Relaxed crystal structures

FeCo2Pd3 (P4/mmm), relaxed in r2SCAN:
{"group": "P4/mmm", "cell": {"a": 2.81, "c": 10.022}, "sites": [["Fe", "1a", 0, 0, 0], ["Co", "2h", 0.5, 0.5, 0.1397], ["Pd", "2g", 0, 0, 0.3045], ["Pd", "1d", 0.5, 0.5, 0.5]]}

Fe2Co3Pd6Sn (P4/mmm), relaxed in r2SCAN:
{"group": "P4/mmm", "cell": {"a": 4.004, "c": 20.696}, "sites": [["Co", "2f", 0, 0.5, 0], ["Fe", "2g", 0, 0, 0.0692], ["Fe", "2h", 0.5, 0.5, 0.0691], ["Co", "4i", 0, 0.5, 0.1351], ["Pd", "2g", 0, 0, 0.2146], ["Pd", "2h", 0.5, 0.5, 0.2148], ["Pd", "4i", 0, 0.5, 0.3093], ["Sn", "2g", 0, 0, 0.4028], ["Pd", "2h", 0.5, 0.5, 0.4044], ["Pd", "2e", 0, 0.5, 0.5]]}

FeCo2Pd3 (P4/mmm), relaxed in r2SCAN:
{"group": "P4/mmm", "cell": {"a": 2.818, "c": 29.887}, "sites": [["Fe", "1a", 0, 0, 0], ["Co", "2h", 0.5, 0.5, 0.0476], ["Fe", "2g", 0, 0, 0.0959], ["Co", "2h", 0.5, 0.5, 0.1428], ["Co", "2g", 0, 0, 0.1874], ["Pd", "2h", 0.5, 0.5, 0.2433], ["Pd", "2g", 0, 0, 0.3086], ["Pd", "2h", 0.5, 0.5, 0.3726], ["Pd", "2g", 0, 0, 0.4362], ["Pd", "1d", 0.5, 0.5, 0.5]]}

Mn2Fe3Co4Pd9 (P4/mmm), relaxed in r2SCAN:
{"group": "P4/mmm", "cell": {"a": 2.842, "c": 30.041}, "sites": [["Fe", "1a", 0, 0, 0], ["Co", "2h", 0.5, 0.5, 0.0469], ["Fe", "2g", 0, 0, 0.0948], ["Co", "2h", 0.5, 0.5, 0.14], ["Mn", "2g", 0, 0, 0.1909], ["Pd", "2h", 0.5, 0.5, 0.2468], ["Pd", "2g", 0, 0, 0.3123], ["Pd", "2h", 0.5, 0.5, 0.3749], ["Pd", "2g", 0, 0, 0.4373], ["Pd", "1d", 0.5, 0.5, 0.5]]}

V2Fe3Co4Pd9 (P4/mmm), relaxed in r2SCAN:
{"group": "P4/mmm", "cell": {"a": 2.781, "c": 31.054}, "sites": [["Fe", "1a", 0, 0, 0], ["Co", "2h", 0.5, 0.5, 0.0464], ["Fe", "2g", 0, 0, 0.0931], ["Co", "2h", 0.5, 0.5, 0.1389], ["V", "2g", 0, 0, 0.1897], ["Pd", "2h", 0.5, 0.5, 0.2471], ["Pd", "2g", 0, 0, 0.3122], ["Pd", "2h", 0.5, 0.5, 0.3752], ["Pd", "2g", 0, 0, 0.4375], ["Pd", "1d", 0.5, 0.5, 0.5]]}

VFe2Co3Pd6 (P4/mmm), relaxed in r2SCAN:
{"group": "P4/mmm", "cell": {"a": 3.947, "c": 20.515}, "sites": [["Co", "2f", 0, 0.5, 0], ["Fe", "2g", 0, 0, 0.0701], ["Fe", "2h", 0.5, 0.5, 0.0712], ["Co", "4i", 0, 0.5, 0.1385], ["V", "2g", 0, 0, 0.2206], ["Pd", "2h", 0.5, 0.5, 0.2196], ["Pd", "4i", 0, 0.5, 0.3094], ["Pd", "2g", 0, 0, 0.4067], ["Pd", "2h", 0.5, 0.5, 0.4046], ["Pd", "2e", 0, 0.5, 0.5]]}

Ta2Fe3Co4Pd9 (P4/mmm), relaxed in r2SCAN:
{"group": "P4/mmm", "cell": {"a": 2.812, "c": 31.453}, "sites": [["Fe", "1a", 0, 0, 0], ["Co", "2h", 0.5, 0.5, 0.0452], ["Fe", "2g", 0, 0, 0.0912], ["Co", "2h", 0.5, 0.5, 0.1347], ["Ta", "2g", 0, 0, 0.1917], ["Pd", "2h", 0.5, 0.5, 0.2543], ["Pd", "2g", 0, 0, 0.3177], ["Pd", "2h", 0.5, 0.5, 0.3788], ["Pd", "2g", 0, 0, 0.4392], ["Pd", "1d", 0.5, 0.5, 0.5]]}
